Relaxed structures: Zn0.25Mg0.75S/ZnSe on Zn0.6875Cd0.3125S(110)

Each layer is strained to the substrate's lattice, and an alloy is one quasirandom cell.

Bulk ZnSe, strained in its (110) plane (ZnSe), relaxed in r2SCAN+rVV10:
{"group": "Imm2", "cell": {"a": 3.907, "b": 4.066, "c": 5.525}, "sites": [["Se", "2b", 0, 0.5, 0.246], ["Zn", "2a", 0, 0, 0.004]]}

A superlattice of the two layers (24 Mg, 32 S, 32 Se and 40 Zn atoms), relaxed in r2SCAN:
128
Lattice="7.8135 0 0 0 11.05 0 0 0 32.2024" pbc="T T T"
S 1.955 4.019 1.042
Mg 0.013 5.446 1.05
S 5.911 9.679 0.974
Mg 3.892 11.019 1.033
S 5.859 4.042 1.054
Mg 3.894 5.451 1.056
S 1.896 9.63 1.055
Zn 0.007 11.017 1.056
S 7.812 1.361 2.946
Mg 5.875 8.263 2.946
S 3.908 1.399 2.99
Zn 1.947 2.682 2.961
Zn 5.867 2.692 2.963
S 0.052 6.886 2.993
S 3.858 6.907 2.99
Zn 1.944 8.256 2.963
S 1.948 3.999 4.909
S 5.865 4.019 4.907
Mg 0.011 5.449 4.942
Mg 3.894 5.452 4.942
S 1.952 9.568 4.908
Mg 0.009 11.01 4.947
Mg 3.897 11.011 4.946
S 5.86 9.61 4.954
S 0.007 1.244 7.015
S 3.903 1.29 6.963
Mg 1.944 2.686 6.964
Mg 5.872 2.686 6.964
S 3.905 6.818 6.966
S 7.812 6.795 6.966
Mg 1.939 8.245 6.962
Mg 5.871 8.248 6.961
S 5.907 9.66 8.948
S 1.956 4.023 8.992
S 5.859 4.042 8.992
Mg 0.012 5.457 8.993
Mg 3.896 5.464 8.984
S 1.9 9.617 8.998
Zn 0.005 11.01 8.979
Mg 3.895 11.02 8.986
S 7.812 1.355 10.872
Zn 1.947 2.682 10.904
Zn 5.867 2.693 10.901
S 3.861 6.909 10.934
Zn 1.947 8.261 10.914
Mg 5.875 8.271 10.93
S 3.909 1.394 10.952
S 0.053 6.888 10.95
S 1.95 3.999 12.843
S 5.864 4.026 12.83
S 1.954 9.576 12.849
Mg 0.014 5.446 12.905
Mg 3.893 5.445 12.885
S 5.861 9.619 12.931
Mg 0.01 11.019 12.891
Mg 3.898 11.019 12.929
S 0.003 1.295 14.936
Mg 1.952 2.708 14.903
Mg 5.862 2.709 14.883
S 0.001 6.803 14.931
S 3.906 6.797 14.921
Mg 1.954 8.223 14.877
Mg 5.859 8.222 14.913
S 3.905 1.303 14.959
Zn 0.001 0.082 16.929
Zn 3.906 0.082 16.94
Zn 3.907 5.609 16.931
Zn 7.812 5.61 16.936
Se 1.953 4.181 16.976
Se 5.86 4.176 16.967
Se 1.954 9.695 16.961
Se 5.86 9.701 16.982
Se 0.001 1.418 18.977
Se 3.906 1.42 18.982
Zn 1.953 2.849 19.011
Zn 5.861 2.848 19.008
Se -0.001 6.945 18.98
Se 3.907 6.945 18.978
Zn 1.953 8.374 19.006
Zn 5.86 8.374 19.015
Zn 0.001 0.086 21.021
Zn 3.906 0.086 21.02
Se 1.953 4.185 21.043
Se 5.86 4.184 21.041
Zn 0 5.611 21.02
Zn 3.907 5.611 21.02
Se 1.953 9.709 21.04
Se 5.86 9.712 21.044
Se 0 1.422 23.065
Se 3.906 1.423 23.059
Zn 1.953 2.848 23.081
Zn 5.86 2.848 23.081
Se 0 6.947 23.061
Se 3.907 6.947 23.063
Zn 1.953 8.373 23.081
Zn 5.86 8.372 23.078
Zn 0.001 0.089 25.107
Zn 3.905 0.087 25.095
Se 1.953 4.185 25.117
Se 5.861 4.185 25.12
Zn 0 5.61 25.097
Zn 3.907 5.61 25.101
Se 1.953 9.709 25.12
Se 5.86 9.714 25.11
Se 0.001 1.426 27.149
Se 3.906 1.433 27.121
Se 0 6.946 27.132
Se 3.907 6.942 27.142
Zn 5.86 8.369 27.141
Zn 1.952 2.856 27.164
Zn 5.862 2.855 27.168
Zn 1.954 8.371 27.163
Zn 3.906 0.084 29.135
Zn 0.001 0.084 29.18
Se 1.95 4.183 29.212
Se 5.864 4.178 29.22
Zn 3.908 5.614 29.183
Zn 7.813 5.615 29.166
Se 1.954 9.705 29.203
Se 5.86 9.71 29.172
Se 0.005 1.374 31.245
Se 3.907 1.416 31.161
Zn 1.946 2.822 31.244
Se 7.811 6.945 31.197
Se 3.908 6.965 31.212
Zn 5.87 8.397 31.225
Zn 5.871 2.822 31.262
Zn 1.941 8.389 31.265
